Relaxed structures from a DFT study of these cases:
- tricarbonyl(1,3-cyclohexadiene)ruthenium adsorbed on amorphous Al2O3 with 7.2 OH per nm²
- the reaction Ru(chd)(CO)3 → Ru(chd)(CO)2* + CO (Ru(chd)(CO)3 = tricarbonyl(1,3-cyclohexadiene)ruthenium) on amorphous Al2O3 with 7.2 OH per nm²
- the reaction O-H* + Ru(chd)(CO)3 → O-Ru(CO)3(chd·H)* (Ru(chd)(CO)3 = tricarbonyl(1,3-cyclohexadiene)ruthenium) on amorphous Al2O3 with 7.2 OH per nm²

They can include metastable forms and reference structures, such as a clean host or a free molecule. Learned potentials proposed many of the starting structures, and made any amorphous part.

A slab (Al36C9H22O64Ru), relaxed in r2SCAN+rVV10 with the first 52 atoms held:
132
Lattice="10.3634 0 0 -0.0736 10.699 0 0 0 32.5" pbc="T T F"
H 0.559 4.656 6
H 9.607 0.713 6.198
H 5.632 10.403 6.731
O 0.467 5.129 6.828
O 9.748 10.666 6.761
H 9.216 6.821 7.071
O 5.081 10.394 7.52
H 5.85 3.325 7.611
H 1.074 0.032 7.696
O 8.667 6.339 7.703
O 9.895 2.857 7.856
O 7.309 9.059 7.923
O 7.394 1.112 8.008
O 5.21 2.731 8.013
O 2.407 3.369 8.13
Al 9.449 4.684 8.081
Al 1.776 5.05 8.104
O 2.843 6.349 8.106
Al 8.641 10.293 8.097
O 1.708 0.529 8.281
Al 1.059 2.227 8.485
Al 5.694 1.061 8.626
O 7.882 4.029 8.639
O 9.609 8.793 8.656
Al 8.473 2.212 8.85
Al 5.698 9.097 8.78
Al 8.071 7.672 8.858
O 3.776 9.044 9.201
Al 3.864 3.176 9.336
O 0.419 4.942 9.326
O 9.387 0.712 9.424
Al 3.141 7.388 9.432
O 4.031 1.361 9.509
O 6.329 7.542 9.528
Al 2.936 10.63 9.5
O 5.972 10.427 9.972
Al 6.879 4.149 10.114
O 0.801 2.328 10.245
O 5.134 4.168 10.174
Al 10.305 8.272 10.16
O 1.593 7.613 10.329
O 9.011 7.104 10.36
O 7.605 2.534 10.503
O 2.728 4.054 10.619
Al 0.226 0.58 10.739
O 4.096 6.629 10.674
Al 0.954 4.024 10.782
O 1.936 10.629 10.955
O 7.274 5.504 11.122
Al 5.875 6.843 11.183
O 9.971 9.604 11.252
Al 4.009 4.947 11.604
Al 5.895 10.114 11.641
Al 8.887 5.941 11.716
O 10.049 4.549 11.951
Al 8.025 1.813 12.083
Al 1.989 7.263 12.081
O 9.748 1.319 12.216
O 6.379 8.445 12.204
O 4.393 10.527 12.495
O 6.889 0.556 12.576
O 2.479 5.646 12.569
O 5.232 5.975 12.619
O 4.526 3.557 12.74
O 0.266 7.419 12.661
Al 2.557 10.39 12.684
Al 10.095 9.121 12.898
O 2.741 8.528 13.059
O 7.667 3.121 13.183
O 2.312 1.424 13.32
O 8.601 5.928 13.535
O 0.886 10.217 13.531
Al 0.408 1.197 13.713
Al 6.03 3.338 13.748
Al 3.5 2.59 13.806
Al 9.636 4.359 13.808
Al 7.069 8.488 13.892
Al 5.359 0.229 14.031
O 8.819 8.623 13.968
O 0.294 2.911 14.332
Al 2.268 5.348 14.311
Al 5.141 6.133 14.323
O 5.084 1.911 14.469
O 0.547 5.494 14.53
Al 9.959 7.025 14.453
H 1.22 3.246 14.655
O 2.651 3.736 14.796
O 6.486 7.141 14.844
O 6.629 9.991 14.792
O 9.43 0.906 14.95
O 6.04 4.696 14.884
O 3.5 6.559 14.882
Al 2.857 8.326 14.926
O 3.897 9.986 14.903
Al 7.627 5.621 15.224
O 1.001 8.028 15.167
O 8.659 4.131 15.364
Al 8.05 10.654 15.666
Al 9.184 2.506 15.861
O 8.901 6.762 15.949
H 3.907 10.043 15.876
H 0.873 8.288 16.088
O 7.627 1.568 16.367
H 8.614 7.599 16.367
H 4.675 2.181 16.576
O 3.013 8.606 16.693
O 8.457 9.432 16.832
H 7.067 1.829 17.109
O 10.169 2.544 17.277
H 3.152 7.853 17.266
O 6.908 5.373 17.368
H 0.138 3.403 17.537
C 4.408 2.16 17.626
H 3.364 4.019 17.607
H 9.005 9.681 17.578
C 6.469 4.497 17.99
H 5.595 0.392 18.161
C 3.636 3.185 18.247
C 4.933 1.18 18.508
H 1.737 2.432 18.826
Ru 5.724 3.154 19.089
C 2.635 2.817 19.32
C 7.431 2.537 19.726
C 4.618 1.375 19.889
H 2.334 3.715 19.863
O 8.404 2.136 20.173
H 2.587 0.868 20.283
C 3.211 1.768 20.282
H 5.142 0.739 20.596
C 5.225 4.249 20.576
H 3.214 2.141 21.308
O 4.866 4.881 21.459

A slab (Al36C9H22O64Ru), relaxed in r2SCAN+rVV10 with the first 52 atoms held:
132
Lattice="10.3634 0 0 -0.0736 10.699 0 0 0 32.5" pbc="T T F"
H 0.559 4.656 6
H 9.607 0.713 6.198
H 5.632 10.403 6.731
O 0.467 5.129 6.828
O 9.748 10.666 6.761
H 9.216 6.821 7.071
O 5.081 10.394 7.52
H 5.85 3.325 7.611
H 1.074 0.032 7.696
O 8.667 6.339 7.703
O 9.895 2.857 7.856
O 7.309 9.059 7.923
O 7.394 1.112 8.008
O 5.21 2.731 8.013
O 2.407 3.369 8.13
Al 9.449 4.684 8.081
Al 1.776 5.05 8.104
O 2.843 6.349 8.106
Al 8.641 10.293 8.097
O 1.708 0.529 8.281
Al 1.059 2.227 8.485
Al 5.694 1.061 8.626
O 7.882 4.029 8.639
O 9.609 8.793 8.656
Al 8.473 2.212 8.85
Al 5.698 9.097 8.78
Al 8.071 7.672 8.858
O 3.776 9.044 9.201
Al 3.864 3.176 9.336
O 0.419 4.942 9.326
O 9.387 0.712 9.424
Al 3.141 7.388 9.432
O 4.031 1.361 9.509
O 6.329 7.542 9.528
Al 2.936 10.63 9.5
O 5.972 10.427 9.972
Al 6.879 4.149 10.114
O 0.801 2.328 10.245
O 5.134 4.168 10.174
Al 10.305 8.272 10.16
O 1.593 7.613 10.329
O 9.011 7.104 10.36
O 7.605 2.534 10.503
O 2.728 4.054 10.619
Al 0.226 0.58 10.739
O 4.096 6.629 10.674
Al 0.954 4.024 10.782
O 1.936 10.629 10.955
O 7.274 5.504 11.122
Al 5.875 6.843 11.183
O 9.971 9.604 11.252
Al 4.009 4.947 11.604
Al 5.894 10.118 11.641
Al 8.89 5.94 11.712
O 10.044 4.544 11.947
Al 8.027 1.814 12.082
Al 1.987 7.26 12.083
O 9.75 1.321 12.214
O 6.38 8.449 12.201
O 4.396 10.531 12.5
O 6.889 0.56 12.576
O 2.478 5.644 12.573
O 5.232 5.973 12.617
O 4.528 3.555 12.741
O 0.26 7.41 12.656
Al 2.56 10.389 12.684
Al 10.1 9.114 12.898
O 2.735 8.53 13.06
O 7.672 3.125 13.181
O 2.318 1.421 13.329
O 8.594 5.92 13.53
O 0.886 10.218 13.53
Al 0.413 1.199 13.707
Al 6.032 3.34 13.746
Al 3.507 2.589 13.812
Al 9.625 4.345 13.803
Al 7.07 8.494 13.886
Al 5.37 0.23 14.037
O 8.821 8.621 13.971
O 0.295 2.912 14.323
Al 2.26 5.351 14.32
Al 5.132 6.14 14.32
O 5.094 1.914 14.476
O 0.535 5.484 14.521
Al 9.954 7.014 14.457
H 1.221 3.252 14.64
O 2.645 3.734 14.794
O 6.484 7.144 14.827
O 6.651 9.999 14.794
O 9.438 0.914 14.948
O 6.041 4.702 14.881
O 3.495 6.566 14.878
Al 2.852 8.331 14.932
O 3.923 9.975 14.906
Al 7.623 5.621 15.186
O 0.989 8.021 15.16
O 8.643 4.116 15.371
Al 8.091 10.622 15.665
Al 9.203 2.504 15.881
O 8.882 6.736 15.948
H 3.931 10.042 15.878
H 0.829 8.338 16.058
O 7.69 1.511 16.45
H 8.608 7.574 16.376
H 5.212 2.179 16.715
O 3.003 8.644 16.686
O 8.532 9.384 16.802
H 2.695 2.282 16.956
H 7.189 1.64 17.257
O 10.244 2.588 17.259
H 2.882 7.919 17.297
H 0.153 3.476 17.497
O 6.594 5.577 17.471
O 1.92 5.755 17.549
H 8.999 9.628 17.602
C 4.753 2.161 17.696
C 3.343 2.205 17.822
C 5.656 5.046 17.891
C 2.816 5.154 17.947
Ru 4.219 4.056 18.638
C 5.465 2.254 18.945
H 6.544 2.406 18.902
C 2.85 2.344 19.154
H 1.786 2.543 19.241
H 5.3 0.401 20.003
C 4.988 1.444 20.131
H 3.015 0.532 20.258
C 3.461 1.533 20.274
C 4.28 4.697 20.439
H 5.481 1.806 21.036
H 3.187 1.976 21.233
O 4.319 5.008 21.539

A slab (Al36C9H22O64Ru), relaxed in r2SCAN+rVV10 with the first 52 atoms held:
132
Lattice="10.3634 0 0 -0.0736 10.699 0 0 0 32.5" pbc="T T F"
H 0.559 4.656 6
H 9.607 0.713 6.198
H 5.632 10.403 6.731
O 0.467 5.129 6.828
O 9.748 10.666 6.761
H 9.216 6.821 7.071
O 5.081 10.394 7.52
H 5.85 3.325 7.611
H 1.074 0.032 7.696
O 8.667 6.339 7.703
O 9.895 2.857 7.856
O 7.309 9.059 7.923
O 7.394 1.112 8.008
O 5.21 2.731 8.013
O 2.407 3.369 8.13
Al 9.449 4.684 8.081
Al 1.776 5.05 8.104
O 2.843 6.349 8.106
Al 8.641 10.293 8.097
O 1.708 0.529 8.281
Al 1.059 2.227 8.485
Al 5.694 1.061 8.626
O 7.882 4.029 8.639
O 9.609 8.793 8.656
Al 8.473 2.212 8.85
Al 5.698 9.097 8.78
Al 8.071 7.672 8.858
O 3.776 9.044 9.201
Al 3.864 3.176 9.336
O 0.419 4.942 9.326
O 9.387 0.712 9.424
Al 3.141 7.388 9.432
O 4.031 1.361 9.509
O 6.329 7.542 9.528
Al 2.936 10.63 9.5
O 5.972 10.427 9.972
Al 6.879 4.149 10.114
O 0.801 2.328 10.245
O 5.134 4.168 10.174
Al 10.305 8.272 10.16
O 1.593 7.613 10.329
O 9.011 7.104 10.36
O 7.605 2.534 10.503
O 2.728 4.054 10.619
Al 0.226 0.58 10.739
O 4.096 6.629 10.674
Al 0.954 4.024 10.782
O 1.936 10.629 10.955
O 7.274 5.504 11.122
Al 5.875 6.843 11.183
O 9.971 9.604 11.252
Al 4.009 4.947 11.604
Al 5.899 10.119 11.643
Al 8.888 5.94 11.715
O 10.048 4.547 11.954
Al 8.028 1.817 12.083
Al 1.987 7.266 12.081
O 9.752 1.325 12.215
O 6.377 8.441 12.193
O 4.394 10.525 12.497
O 6.898 0.558 12.573
O 2.473 5.646 12.561
O 5.232 5.974 12.617
O 0.258 7.418 12.656
Al 2.556 10.393 12.69
O 4.521 3.56 12.753
Al 10.094 9.123 12.897
O 2.735 8.529 13.064
O 7.672 3.122 13.191
O 2.311 1.428 13.327
O 8.598 5.929 13.535
O 0.882 10.221 13.534
Al 0.407 1.202 13.714
Al 3.502 2.589 13.828
Al 6.028 3.331 13.757
Al 9.63 4.357 13.812
Al 7.06 8.475 13.875
Al 5.337 0.226 14.042
O 8.809 8.637 13.966
O 0.284 2.911 14.346
Al 2.263 5.345 14.299
Al 5.135 6.129 14.319
Al 9.956 7.023 14.445
O 5.084 1.91 14.481
O 0.546 5.499 14.527
H 1.21 3.249 14.665
O 2.641 3.739 14.803
O 6.482 7.136 14.839
O 6.602 9.966 14.771
O 9.419 0.903 14.944
O 6.038 4.697 14.889
O 3.489 6.564 14.867
Al 2.846 8.336 14.939
O 3.856 10.005 14.904
Al 7.624 5.628 15.228
O 0.979 8.042 15.164
O 8.654 4.134 15.376
Al 8.034 10.629 15.617
Al 9.132 2.491 15.85
O 8.907 6.77 15.938
H 3.815 10.162 15.863
H 0.742 8.509 15.974
O 7.55 1.543 16.276
H 8.63 7.606 16.363
O 3.031 8.613 16.694
H 6.811 1.795 16.83
O 8.496 9.431 16.792
H 3.479 5.889 17.131
H 1.861 4.013 17.213
O 10.056 2.444 17.305
O 6.978 5.478 17.332
H 2.71 7.952 17.307
O 4.053 1.633 17.367
H 8.897 9.734 17.608
H 10.182 3.276 17.757
C 4.367 2.564 17.955
C 6.188 4.912 17.966
H 1.094 5.389 17.978
C 1.912 4.662 18.088
C 3.227 5.403 18.068
Ru 4.817 4.125 18.979
H 1.568 2.795 19.142
C 3.731 6.016 19.259
H 4.28 6.95 19.252
C 1.754 3.844 19.38
H 0.886 4.187 19.956
C 6.013 3.335 20.256
C 2.984 3.959 20.253
C 3.606 5.235 20.436
O 6.706 2.866 21.038
H 3.024 3.279 21.098
H 4.05 5.551 21.371

A slab (Al36C9H22O64Ru), relaxed in r2SCAN+rVV10 with the first 52 atoms held:
132
Lattice="10.3634 0 0 -0.0736 10.699 0 0 0 32.5" pbc="T T F"
H 0.559 4.656 6
H 9.607 0.713 6.198
H 5.632 10.403 6.731
O 0.467 5.129 6.828
O 9.748 10.666 6.761
H 9.216 6.821 7.071
O 5.081 10.394 7.52
H 5.85 3.325 7.611
H 1.074 0.032 7.696
O 8.667 6.339 7.703
O 9.895 2.857 7.856
O 7.309 9.059 7.923
O 7.394 1.112 8.008
O 5.21 2.731 8.013
O 2.407 3.369 8.13
Al 9.449 4.684 8.081
Al 1.776 5.05 8.104
O 2.843 6.349 8.106
Al 8.641 10.293 8.097
O 1.708 0.529 8.281
Al 1.059 2.227 8.485
Al 5.694 1.061 8.626
O 7.882 4.029 8.639
O 9.609 8.793 8.656
Al 8.473 2.212 8.85
Al 5.698 9.097 8.78
Al 8.071 7.672 8.858
O 3.776 9.044 9.201
Al 3.864 3.176 9.336
O 0.419 4.942 9.326
O 9.387 0.712 9.424
Al 3.141 7.388 9.432
O 4.031 1.361 9.509
O 6.329 7.542 9.528
Al 2.936 10.63 9.5
O 5.972 10.427 9.972
Al 6.879 4.149 10.114
O 0.801 2.328 10.245
O 5.134 4.168 10.174
Al 10.305 8.272 10.16
O 1.593 7.613 10.329
O 9.011 7.104 10.36
O 7.605 2.534 10.503
O 2.728 4.054 10.619
Al 0.226 0.58 10.739
O 4.096 6.629 10.674
Al 0.954 4.024 10.782
O 1.936 10.629 10.955
O 7.274 5.504 11.122
Al 5.875 6.843 11.183
O 9.971 9.604 11.252
Al 4.009 4.947 11.604
Al 5.876 10.123 11.642
Al 8.894 5.929 11.705
O 10.068 4.555 11.957
Al 8.005 1.816 12.091
Al 1.994 7.278 12.08
O 9.726 1.31 12.208
O 6.365 8.452 12.192
O 4.378 10.548 12.504
O 6.869 0.558 12.58
O 2.477 5.65 12.563
O 5.234 5.972 12.618
O 0.287 7.432 12.673
Al 2.545 10.396 12.686
O 4.493 3.598 12.807
Al 10.101 9.134 12.899
O 2.751 8.529 13.071
O 7.606 3.117 13.178
O 2.297 1.436 13.305
O 8.627 5.933 13.511
O 0.889 10.236 13.525
Al 0.372 1.22 13.725
Al 3.505 2.545 13.793
Al 6.013 3.34 13.809
Al 9.7 4.353 13.831
Al 7.074 8.513 13.869
O 8.823 8.607 13.949
Al 5.359 0.229 14.047
Al 2.256 5.392 14.292
Al 5.141 6.151 14.321
O 0.217 2.891 14.359
O 5.055 1.912 14.502
Al 9.957 7.055 14.464
O 0.559 5.528 14.558
H 1.594 3.334 14.796
O 2.566 3.708 14.788
O 6.496 7.151 14.799
O 6.628 9.988 14.782
O 6.036 4.724 14.932
O 3.496 6.542 14.882
Al 2.859 8.341 14.942
O 3.897 9.982 14.912
O 9.442 0.838 14.977
Al 7.652 5.64 15.098
O 0.995 8.058 15.189
O 8.643 4.165 15.349
Al 8.026 10.654 15.697
Al 9.224 2.517 15.778
O 8.856 6.764 15.945
H 3.967 10.038 15.881
H 0.832 8.402 16.077
O 7.608 1.606 16.278
H 8.561 7.615 16.342
O 3.076 8.57 16.695
O 8.419 9.395 16.823
H 6.977 1.828 16.963
H 4.666 3.138 16.973
H 2.204 2.79 17.22
O 10.121 2.596 17.265
H 3.041 7.816 17.283
H 10.273 3.501 17.545
H 9.072 9.596 17.497
O 5.42 0.097 17.557
H 4 4.628 17.587
C 4.181 3.576 17.848
C 2.855 2.888 18.081
O 0.722 10.206 18.12
C 4.535 0.383 18.236
C 1.668 0.097 18.575
H 6.039 3.005 18.847
C 5.081 3.475 19.09
Ru 3.146 1.063 19.319
C 2.187 3.035 19.341
H 1.109 3.078 19.426
H 5.33 4.473 19.47
C 4.405 2.682 20.191
C 3.022 2.925 20.478
C 3.212 10.571 20.814
H 5.036 2.433 21.038
H 2.613 2.91 21.481
O 3.327 9.868 21.712

A slab (Al36C9H22O64Ru), relaxed in r2SCAN+rVV10 with the first 52 atoms held:
132
Lattice="10.3634 0 0 -0.0736 10.699 0 0 0 32.5" pbc="T T F"
H 0.559 4.656 6
H 9.607 0.713 6.198
H 5.632 10.403 6.731
O 0.467 5.129 6.828
O 9.748 10.666 6.761
H 9.216 6.821 7.071
O 5.081 10.394 7.52
H 5.85 3.325 7.611
H 1.074 0.032 7.696
O 8.667 6.339 7.703
O 9.895 2.857 7.856
O 7.309 9.059 7.923
O 7.394 1.112 8.008
O 5.21 2.731 8.013
O 2.407 3.369 8.13
Al 9.449 4.684 8.081
Al 1.776 5.05 8.104
O 2.843 6.349 8.106
Al 8.641 10.293 8.097
O 1.708 0.529 8.281
Al 1.059 2.227 8.485
Al 5.694 1.061 8.626
O 7.882 4.029 8.639
O 9.609 8.793 8.656
Al 8.473 2.212 8.85
Al 5.698 9.097 8.78
Al 8.071 7.672 8.858
O 3.776 9.044 9.201
Al 3.864 3.176 9.336
O 0.419 4.942 9.326
O 9.387 0.712 9.424
Al 3.141 7.388 9.432
O 4.031 1.361 9.509
O 6.329 7.542 9.528
Al 2.936 10.63 9.5
O 5.972 10.427 9.972
Al 6.879 4.149 10.114
O 0.801 2.328 10.245
O 5.134 4.168 10.174
Al 10.305 8.272 10.16
O 1.593 7.613 10.329
O 9.011 7.104 10.36
O 7.605 2.534 10.503
O 2.728 4.054 10.619
Al 0.226 0.58 10.739
O 4.096 6.629 10.674
Al 0.954 4.024 10.782
O 1.936 10.629 10.955
O 7.274 5.504 11.122
Al 5.875 6.843 11.183
O 9.971 9.604 11.252
Al 4.009 4.947 11.604
Al 5.886 10.121 11.641
Al 8.891 5.935 11.699
O 10.055 4.548 11.952
Al 8.016 1.815 12.088
Al 1.991 7.27 12.084
O 9.745 1.325 12.22
O 6.374 8.448 12.19
O 4.389 10.536 12.501
O 6.888 0.551 12.578
O 2.478 5.652 12.573
O 5.235 5.972 12.62
O 0.27 7.425 12.665
Al 2.554 10.399 12.683
O 4.515 3.567 12.767
Al 10.1 9.127 12.899
O 2.737 8.537 13.063
O 7.625 3.116 13.182
O 2.306 1.437 13.296
O 8.613 5.936 13.507
O 0.887 10.226 13.535
Al 0.411 1.205 13.721
Al 3.488 2.588 13.825
Al 6.007 3.333 13.784
Al 9.678 4.368 13.806
Al 7.067 8.505 13.868
Al 5.353 0.233 14.04
O 8.819 8.624 13.965
O 0.302 2.919 14.343
Al 2.269 5.363 14.319
Al 5.127 6.145 14.323
O 5.063 1.909 14.502
O 0.548 5.514 14.536
Al 9.959 7.042 14.46
H 1.24 3.255 14.66
O 2.632 3.746 14.799
O 6.491 7.146 14.804
O 6.627 9.987 14.782
O 6.04 4.718 14.915
O 3.495 6.576 14.882
Al 2.849 8.341 14.937
O 3.917 9.955 14.91
O 9.426 0.915 14.951
Al 7.637 5.631 15.089
O 0.983 8.043 15.174
O 8.649 4.145 15.325
Al 8.046 10.65 15.649
Al 9.129 2.516 15.848
O 8.853 6.74 15.942
H 3.922 10.051 15.877
H 0.849 8.342 16.082
O 2.181 1.11 16.323
O 7.586 1.56 16.31
H 8.566 7.583 16.348
O 2.985 8.602 16.709
O 8.473 9.427 16.808
H 6.928 1.864 16.938
C 2.558 1.787 17.167
O 10.02 2.57 17.321
H 2.967 7.816 17.257
H 0.09 3.397 17.532
H 8.997 9.677 17.571
O 2.165 5.511 17.786
O 6.05 3.399 17.903
C 4.95 3.19 18.177
C 2.548 4.491 18.154
Ru 3.172 2.766 18.685
H 0.644 0.488 18.852
H 2.569 10.006 18.852
H 4.689 0.474 19.604
C 2.48 10.625 19.748
C 1.207 0.666 19.771
C 3.709 0.904 19.792
H 0.498 2.748 19.79
C 1.402 2.159 19.906
H 0.581 0.309 20.597
H 2.562 9.948 20.606
C 3.668 2.018 20.691
C 2.421 2.689 20.755
H 4.541 2.398 21.206
H 2.306 3.608 21.317

A slab (Al36C9H22O64Ru), relaxed in r2SCAN+rVV10 with the first 52 atoms held:
132
Lattice="10.3634 0 0 -0.0736 10.699 0 0 0 32.5" pbc="T T F"
H 0.559 4.656 6
H 9.607 0.713 6.198
H 5.632 10.403 6.731
O 0.467 5.129 6.828
O 9.748 10.666 6.761
H 9.216 6.821 7.071
O 5.081 10.394 7.52
H 5.85 3.325 7.611
H 1.074 0.032 7.696
O 8.667 6.339 7.703
O 9.895 2.857 7.856
O 7.309 9.059 7.923
O 7.394 1.112 8.008
O 5.21 2.731 8.013
O 2.407 3.369 8.13
Al 9.449 4.684 8.081
Al 1.776 5.05 8.104
O 2.843 6.349 8.106
Al 8.641 10.293 8.097
O 1.708 0.529 8.281
Al 1.059 2.227 8.485
Al 5.694 1.061 8.626
O 7.882 4.029 8.639
O 9.609 8.793 8.656
Al 8.473 2.212 8.85
Al 5.698 9.097 8.78
Al 8.071 7.672 8.858
O 3.776 9.044 9.201
Al 3.864 3.176 9.336
O 0.419 4.942 9.326
O 9.387 0.712 9.424
Al 3.141 7.388 9.432
O 4.031 1.361 9.509
O 6.329 7.542 9.528
Al 2.936 10.63 9.5
O 5.972 10.427 9.972
Al 6.879 4.149 10.114
O 0.801 2.328 10.245
O 5.134 4.168 10.174
Al 10.305 8.272 10.16
O 1.593 7.613 10.329
O 9.011 7.104 10.36
O 7.605 2.534 10.503
O 2.728 4.054 10.619
Al 0.226 0.58 10.739
O 4.096 6.629 10.674
Al 0.954 4.024 10.782
O 1.936 10.629 10.955
O 7.274 5.504 11.122
Al 5.875 6.843 11.183
O 9.971 9.604 11.252
Al 4.009 4.947 11.604
Al 5.896 10.12 11.641
Al 8.887 5.94 11.713
O 10.044 4.546 11.947
Al 8.03 1.815 12.082
Al 1.99 7.261 12.082
O 9.752 1.318 12.22
O 6.378 8.447 12.196
O 4.396 10.535 12.497
O 6.892 0.562 12.575
O 2.481 5.646 12.574
O 5.234 5.971 12.616
O 4.53 3.553 12.745
O 0.265 7.419 12.659
Al 2.561 10.391 12.684
Al 10.1 9.122 12.897
O 2.743 8.529 13.056
O 7.677 3.125 13.185
O 2.321 1.422 13.333
O 8.596 5.929 13.53
O 0.891 10.218 13.529
Al 0.418 1.199 13.717
Al 6.035 3.341 13.749
Al 3.509 2.589 13.822
Al 9.624 4.353 13.805
Al 7.069 8.489 13.879
Al 5.365 0.232 14.035
O 8.819 8.637 13.967
O 0.29 2.915 14.328
Al 2.263 5.349 14.322
Al 5.138 6.134 14.319
Al 9.965 7.02 14.447
O 5.097 1.914 14.488
O 0.539 5.487 14.517
H 1.216 3.254 14.648
O 2.648 3.735 14.798
O 6.485 7.145 14.828
O 6.637 9.989 14.783
O 6.043 4.7 14.889
O 3.502 6.563 14.88
Al 2.859 8.327 14.925
O 3.913 9.975 14.901
O 9.457 0.905 14.969
Al 7.628 5.635 15.214
O 1.003 8.023 15.16
O 8.644 4.13 15.372
Al 8.081 10.618 15.641
Al 9.181 2.508 15.873
O 8.906 6.764 15.936
H 3.932 10.03 15.873
H 0.861 8.29 16.076
O 7.648 1.519 16.375
H 8.632 7.604 16.36
O 3.014 8.616 16.691
H 5.149 2.561 16.81
O 8.502 9.394 16.8
H 6.879 1.748 16.898
H 2.735 2.118 16.971
O 10.176 2.591 17.282
H 3.052 7.859 17.275
O 6.808 5.635 17.355
H 0.158 3.466 17.467
O 1.981 5.322 17.473
H 3.533 0.677 17.589
H 8.978 9.652 17.591
C 3.356 1.742 17.787
C 4.677 2.478 17.786
C 2.948 5 17.999
C 5.911 5.22 17.958
H 6.601 2.415 18.925
Ru 4.513 4.39 18.917
H 1.629 2.313 18.967
C 5.516 2.445 18.95
C 2.63 1.912 19.129
H 2.493 0.938 19.614
C 3.418 2.802 20.065
C 4.833 2.625 20.179
C 4.531 5.676 20.341
H 2.9 3.112 20.968
H 5.375 2.728 21.111
O 4.524 6.424 21.208

A slab (Al36C8H22O63Ru), relaxed in r2SCAN+rVV10 with the first 52 atoms held:
130
Lattice="10.3634 0 0 -0.0736 10.699 0 0 0 32.5" pbc="T T F"
H 0.559 4.656 6
H 9.607 0.713 6.198
H 5.632 10.403 6.731
O 0.467 5.129 6.828
O 9.748 10.666 6.761
H 9.216 6.821 7.071
O 5.081 10.394 7.52
H 5.85 3.325 7.611
H 1.074 0.032 7.696
O 8.667 6.339 7.703
O 9.895 2.857 7.856
O 7.309 9.059 7.923
O 7.394 1.112 8.008
O 5.21 2.731 8.013
O 2.407 3.369 8.13
Al 9.449 4.684 8.081
Al 1.776 5.05 8.104
O 2.843 6.349 8.106
Al 8.641 10.293 8.097
O 1.708 0.529 8.281
Al 1.059 2.227 8.485
Al 5.694 1.061 8.626
O 7.882 4.029 8.639
O 9.609 8.793 8.656
Al 8.473 2.212 8.85
Al 5.698 9.097 8.78
Al 8.071 7.672 8.858
O 3.776 9.044 9.201
Al 3.864 3.176 9.336
O 0.419 4.942 9.326
O 9.387 0.712 9.424
Al 3.141 7.388 9.432
O 4.031 1.361 9.509
O 6.329 7.542 9.528
Al 2.936 10.63 9.5
O 5.972 10.427 9.972
Al 6.879 4.149 10.114
O 0.801 2.328 10.245
O 5.134 4.168 10.174
Al 10.305 8.272 10.16
O 1.593 7.613 10.329
O 9.011 7.104 10.36
O 7.605 2.534 10.503
O 2.728 4.054 10.619
Al 0.226 0.58 10.739
O 4.096 6.629 10.674
Al 0.954 4.024 10.782
O 1.936 10.629 10.955
O 7.274 5.504 11.122
Al 5.875 6.843 11.183
O 9.971 9.604 11.252
Al 4.009 4.947 11.604
Al 5.883 10.12 11.643
Al 8.891 5.927 11.704
O 10.07 4.557 11.958
Al 8.005 1.816 12.093
Al 1.991 7.279 12.078
O 9.728 1.312 12.205
O 6.371 8.449 12.194
O 4.382 10.535 12.51
O 6.877 0.551 12.579
O 2.477 5.653 12.562
O 5.233 5.976 12.618
O 0.287 7.445 12.676
Al 2.546 10.4 12.684
O 4.493 3.604 12.816
Al 10.097 9.147 12.902
O 2.753 8.529 13.067
O 7.599 3.113 13.179
O 2.301 1.441 13.297
O 8.629 5.941 13.509
O 0.895 10.24 13.524
Al 0.374 1.228 13.722
Al 3.501 2.552 13.797
Al 6.012 3.33 13.825
Al 9.707 4.355 13.836
Al 7.074 8.516 13.876
O 8.824 8.625 13.964
Al 5.347 0.22 14.052
Al 2.258 5.393 14.29
Al 5.147 6.147 14.319
O 0.219 2.893 14.363
O 5.041 1.899 14.5
Al 9.959 7.057 14.454
O 0.563 5.535 14.554
H 1.605 3.339 14.83
O 2.571 3.715 14.793
O 6.497 7.151 14.804
O 6.613 9.989 14.787
O 6.038 4.725 14.934
O 3.499 6.55 14.879
Al 2.857 8.343 14.924
O 3.866 9.957 14.935
O 9.441 0.834 14.957
Al 7.656 5.64 15.1
O 0.998 8.071 15.184
O 8.646 4.169 15.343
Al 8.033 10.659 15.689
Al 9.22 2.516 15.781
O 8.867 6.768 15.938
H 3.86 10.218 15.885
H 2.379 0.902 16.101
H 0.828 8.322 16.101
O 7.589 1.609 16.249
H 8.588 7.624 16.333
O 3.025 8.394 16.736
O 8.51 9.404 16.804
H 7.083 1.759 17.051
H 3.066 7.527 17.142
C 2.498 0.917 17.185
H 3.976 2.472 17.242
O 10.089 2.538 17.271
H 0.583 10.416 17.408
H 2.326 3.014 17.511
C 3.04 2.218 17.748
H 10.179 3.372 17.731
H 8.155 9.477 17.693
C 1.472 0.233 17.906
C 5.127 10.393 18.186
O 6.28 0.136 18.265
Ru 3.349 9.927 18.349
C 1.658 0.124 19.292
C 3.247 2.111 19.266
H 4.285 2.326 19.532
C 3.671 8.629 19.671
C 2.891 0.724 19.764
H 2.633 2.852 19.792
H 0.902 10.263 19.92
O 3.887 7.866 20.507
H 3.144 0.54 20.804
